Relaxed point defects in Cd2Zn2Te3Se (C2)

Each is one defect in a periodic cell, named by the atoms that it adds and removes. Nearby atoms may have rearranged, and its site needn't be the most stable one. Unless it was free, the lattice is the bulk crystal's, which may come from another functional.

One Zn vacancy (Cd12Se6Te18Zn11, charge +1, atomic moments summing to 0.6 μB), loosely relaxed in r2SCAN+rVV10:
47
Lattice="-4.0672 9.3346 -5.557 4.0672 9.3346 5.557 5.546 0 -11.124" pbc="T T T"
Te 3.016 7.687 -12.693
Te 3.079 14.019 -12.748
Cd 0.943 9.487 -11.973
Te 5.413 10.682 -11.107
Cd 3.426 12.596 -10.398
Cd 3.142 6.648 -10.165
Te 1.392 10.854 -9.569
Zn 6.123 9.285 -9.039
Zn 6.114 15.413 -8.964
Te 5.539 2.321 -8.592
Se 4.155 14.132 -8.349
Se 4.223 7.947 -8.224
Zn 1.829 2.939 -7.617
Zn 2.233 9.29 -7.629
Zn 2.195 15.45 -7.648
Te 0.183 7.751 -7.097
Te 6.992 10.848 -7.094
Te 0.126 13.88 -7.075
Cd 4.876 6.058 -6.428
Cd 4.872 12.539 -6.391
Cd -1.888 9.409 -6.191
Te 2.781 4.342 -5.641
Te 2.904 10.727 -5.555
Te 2.899 16.902 -5.574
Cd 7.434 9.076 -4.99
Cd 0.835 6.203 -4.875
Cd 0.937 12.546 -4.745
Te 5.301 7.519 -4.093
Te -1.363 4.646 -4.03
Te -1.2 10.956 -4.024
Te 5.492 13.92 -4.043
Zn 3.364 2.986 -3.484
Zn 3.395 9.208 -3.482
Zn 3.434 15.483 -3.456
Se 1.4 7.879 -2.879
Se 1.49 1.578 -2.767
Se 1.493 14.186 -2.759
Se 7.265 10.389 -2.693
Zn -0.492 9.277 -2.183
Zn -0.424 15.532 -2.091
Te 3.878 10.775 -1.434
Cd 2.527 6.627 -0.914
Cd 1.832 12.52 -0.73
Te 0.123 16.943 0.051
Cd 4.911 9.305 0.733
Te 2.671 7.762 1.568
Zn 3.444 11.961 2.9

One Zn vacancy (Cd12Se6Te18Zn11, charge +3, atomic moments summing to 0.6 μB), loosely relaxed in r2SCAN+rVV10:
47
Lattice="-4.0672 9.3346 -5.557 4.0672 9.3346 5.557 5.546 0 -11.124" pbc="T T T"
Te 2.912 7.706 -12.712
Te 3.02 14.077 -12.501
Cd 0.718 9.235 -11.82
Te 5.545 10.68 -11.114
Te 5.547 16.829 -11.097
Cd 3.505 12.396 -10.262
Cd 3.111 6.622 -10.208
Te 1.338 10.803 -9.603
Zn 6.097 9.263 -8.985
Zn 6.093 15.353 -8.969
Te 6.098 2.938 -8.932
Se 3.878 1.409 -8.281
Se 4.163 7.949 -8.262
Se 4.121 14.098 -8.339
Zn 2.162 9.267 -7.652
Zn 2.149 15.394 -7.685
Zn 2.069 2.969 -7.639
Te 0.132 7.712 -7.102
Te 6.942 10.847 -7.061
Cd -2.068 9.252 -6.373
Cd 4.789 12.508 -6.363
Cd 4.725 6.248 -6.315
Te 2.772 4.402 -5.588
Te 2.785 10.708 -5.567
Te 2.747 16.796 -5.549
Cd 7.51 9.21 -4.889
Cd 0.781 6.221 -4.846
Cd 0.876 12.604 -4.814
Te -1.218 10.78 -4.099
Te -1.377 4.643 -4.014
Te 5.373 7.674 -4.013
Te 5.492 13.892 -4.044
Zn 3.339 2.956 -3.495
Zn 3.352 9.256 -3.476
Zn 3.418 15.407 -3.432
Se 1.357 7.935 -2.893
Se 1.432 1.58 -2.792
Se 1.462 14.098 -2.752
Zn -0.416 15.498 -2.204
Zn -0.55 9.205 -2.049
Te 4.11 4.554 -1.563
Te 4.122 10.783 -1.505
Cd 2.439 6.627 -0.953
Cd 2.039 12.472 -0.739
Cd 4.826 9.285 0.753
Te 2.598 7.712 1.549
Zn 3.387 11.961 2.923

One Zn vacancy (Cd24Se12Te36Zn23, charge -2), relaxed in r2SCAN+rVV10:
95
Lattice="-1.2942 9.3346 -11.119 13.6804 -6.2231 -0.01 -8.1344 -6.2231 -11.1139" pbc="T T T"
Se 2.935 -1.376 -19.477
Se -3.974 1.636 -19.462
Zn -5.949 3.033 -18.933
Zn 0.934 -0.236 -18.827
Te -1.215 -1.652 -18.209
Te -8.028 1.511 -18.214
Cd 3.473 -3.029 -17.545
Cd -3.339 0.006 -17.45
Te 1.487 -4.897 -16.681
Te -5.382 -1.79 -16.659
Te 1.491 1.312 -16.706
Te -5.397 4.419 -16.691
Cd 6.256 0.106 -16.02
Cd -0.56 -3.115 -15.91
Cd -7.428 0.04 -15.914
Cd -0.534 3.096 -15.905
Te 4.155 -1.622 -15.182
Te 4.134 -7.85 -15.142
Te -2.72 -4.741 -15.143
Te -2.71 1.477 -15.14
Zn 2.059 -6.357 -14.552
Zn 2.062 -0.156 -14.59
Zn -4.798 2.984 -14.575
Zn -4.801 -3.236 -14.511
Se 0.084 -7.692 -13.889
Se -6.754 -4.579 -13.859
Se 6.929 -4.572 -13.903
Se 0.083 -1.471 -13.899
Se 6.931 1.642 -13.913
Se 0.081 4.757 -13.891
Zn 4.954 -3.239 -13.281
Zn 4.97 2.98 -13.261
Zn 5.002 -9.38 -13.159
Zn -1.889 -6.362 -13.231
Zn -1.9 -0.153 -13.231
Zn -1.881 6.107 -13.219
Te 2.885 1.468 -12.664
Te 2.893 -4.756 -12.641
Te -3.962 -1.636 -12.608
Te -3.954 4.581 -12.65
Cd 0.783 -9.329 -11.876
Cd 7.47 -6.275 -11.901
Cd 0.745 -3.118 -11.896
Cd 7.58 0.005 -11.91
Cd 0.748 3.111 -11.885
Cd -6.037 -6.13 -11.748
Te -1.316 -4.894 -11.114
Te 5.538 -1.799 -11.127
Te -1.299 1.319 -11.107
Te 5.545 4.433 -11.129
Te -1.305 7.581 -11.115
Te 5.636 -8.13 -10.987
Cd 3.624 -6.317 -10.396
Cd 3.493 -0.007 -10.355
Cd 3.506 6.23 -10.352
Cd -3.448 -3.2 -10.292
Cd -3.367 3.108 -10.33
Cd 10.368 3.202 -10.248
Te 1.384 -7.858 -9.577
Te 8.191 -4.775 -9.596
Te 1.347 -1.642 -9.579
Te 8.204 1.482 -9.611
Te 1.347 4.599 -9.583
Te -5.667 -4.617 -9.479
Zn -0.699 -6.382 -9.008
Zn 6.119 -3.285 -9.005
Zn -0.758 -0.166 -8.971
Zn 6.119 2.953 -9.009
Zn -0.738 6.123 -8.988
Se 4.158 -4.62 -8.35
Se -2.72 -1.472 -8.333
Se 10.984 -1.46 -8.345
Se 4.138 1.633 -8.341
Zn 2.203 -3.293 -7.698
Zn 9.015 -0.123 -7.69
Zn 2.175 2.98 -7.677
Zn 8.925 -6.424 -7.622
Te 6.921 -8.004 -7.288
Te 0.101 -4.754 -7.086
Te 6.945 -1.648 -7.096
Te 0.107 1.465 -7.08
Cd 4.953 -6.31 -6.379
Cd -2.064 -3.116 -6.336
Cd 11.647 -3.093 -6.33
Cd 4.815 -0.002 -6.328
Te 9.609 -4.897 -5.56
Te 2.76 -1.8 -5.568
Cd 7.569 -3.111 -4.778
Cd 0.743 0.021 -4.742
Te 5.418 -4.76 -4.058
Te -1.415 -1.635 -4.031
Zn 10.199 -6.341 -3.416
Zn 3.358 -3.254 -3.432
Te 11.049 -4.747 -1.523
Te 4.157 -1.629 -1.526

One Zn vacancy (Cd24Se12Te36Zn23, charge -1, atomic moments summing to 0.6 μB), relaxed in r2SCAN+rVV10:
95
Lattice="-1.2942 9.3346 -11.119 13.6804 -6.2231 -0.01 -8.1344 -6.2231 -11.1139" pbc="T T T"
Se 2.938 -1.358 -19.498
Se -3.982 1.644 -19.461
Zn -5.95 3.043 -18.921
Zn 0.917 -0.268 -18.848
Te -1.229 -1.657 -18.219
Te -8.034 1.522 -18.216
Cd 3.458 -3.037 -17.571
Cd -3.344 0.015 -17.45
Te 1.479 -4.893 -16.691
Te -5.389 -1.78 -16.659
Te 1.481 1.288 -16.727
Te -5.369 4.416 -16.693
Cd 6.263 0.022 -16.013
Cd -0.574 -3.11 -15.915
Cd -7.437 0.033 -15.917
Cd -0.52 3.102 -15.903
Te 4.13 -1.639 -15.198
Te 4.12 -7.851 -15.116
Te -2.724 -4.739 -15.139
Te -2.693 1.478 -15.143
Zn 2.052 -0.151 -14.59
Zn 2.028 -6.348 -14.548
Zn -4.803 -3.232 -14.514
Zn -4.771 2.977 -14.549
Se 0.065 -7.697 -13.898
Se 6.927 -4.569 -13.91
Se 0.082 -1.474 -13.903
Se 6.91 1.632 -13.95
Se 0.09 4.762 -13.893
Se -6.747 -4.577 -13.833
Zn 4.948 -3.235 -13.272
Zn 4.956 2.981 -13.266
Zn 4.991 -9.424 -13.162
Zn -1.899 -6.358 -13.232
Zn -1.89 -0.146 -13.229
Zn -1.869 6.108 -13.224
Te 2.885 1.466 -12.668
Te 2.883 -4.756 -12.646
Te -3.961 -1.639 -12.606
Te -3.945 4.59 -12.635
Cd 0.763 -9.326 -11.884
Cd 7.512 -6.256 -11.912
Cd 0.733 -3.114 -11.892
Cd 7.577 0.005 -11.923
Cd 0.766 3.125 -11.886
Cd -6.053 -6.132 -11.725
Te -1.312 -4.901 -11.116
Te 5.542 -1.797 -11.128
Te -1.286 1.329 -11.109
Te 5.531 4.436 -11.142
Te -1.313 7.593 -11.104
Te 5.611 -8.083 -10.989
Cd 3.564 -6.289 -10.369
Cd 3.499 0.004 -10.353
Cd 3.496 6.249 -10.358
Cd -3.436 -3.202 -10.294
Cd -3.328 3.119 -10.315
Cd 10.348 3.191 -10.241
Te 1.373 -7.875 -9.575
Te 8.214 -4.763 -9.609
Te 1.361 -1.641 -9.584
Te 8.187 1.487 -9.617
Te 1.347 4.615 -9.58
Te -5.67 -4.584 -9.451
Zn -0.711 -6.381 -9.009
Zn 6.127 -3.288 -9.009
Zn -0.716 -0.139 -8.977
Zn 6.093 2.957 -9.015
Zn -0.74 6.124 -8.981
Se -2.681 -1.469 -8.352
Se 4.159 -4.612 -8.349
Se 10.984 -1.453 -8.323
Se 4.126 1.644 -8.339
Zn 8.986 -6.414 -7.689
Zn 2.202 -3.284 -7.695
Zn 9.003 -0.12 -7.695
Zn 2.167 2.994 -7.681
Te 6.952 -7.983 -7.298
Te 0.109 -4.763 -7.089
Te 6.941 -1.646 -7.106
Te 0.103 1.476 -7.063
Cd 4.9 -6.324 -6.404
Cd -2.042 -3.109 -6.343
Cd 11.636 -3.107 -6.323
Cd 4.812 0.009 -6.332
Te 9.591 -4.916 -5.568
Te 2.764 -1.795 -5.567
Cd 7.552 -3.113 -4.784
Cd 0.749 0.017 -4.738
Te 5.409 -4.781 -4.08
Te -1.414 -1.629 -4.028
Zn 10.189 -6.355 -3.424
Zn 3.361 -3.25 -3.437
Te 11.034 -4.75 -1.518
Te 4.141 -1.611 -1.53
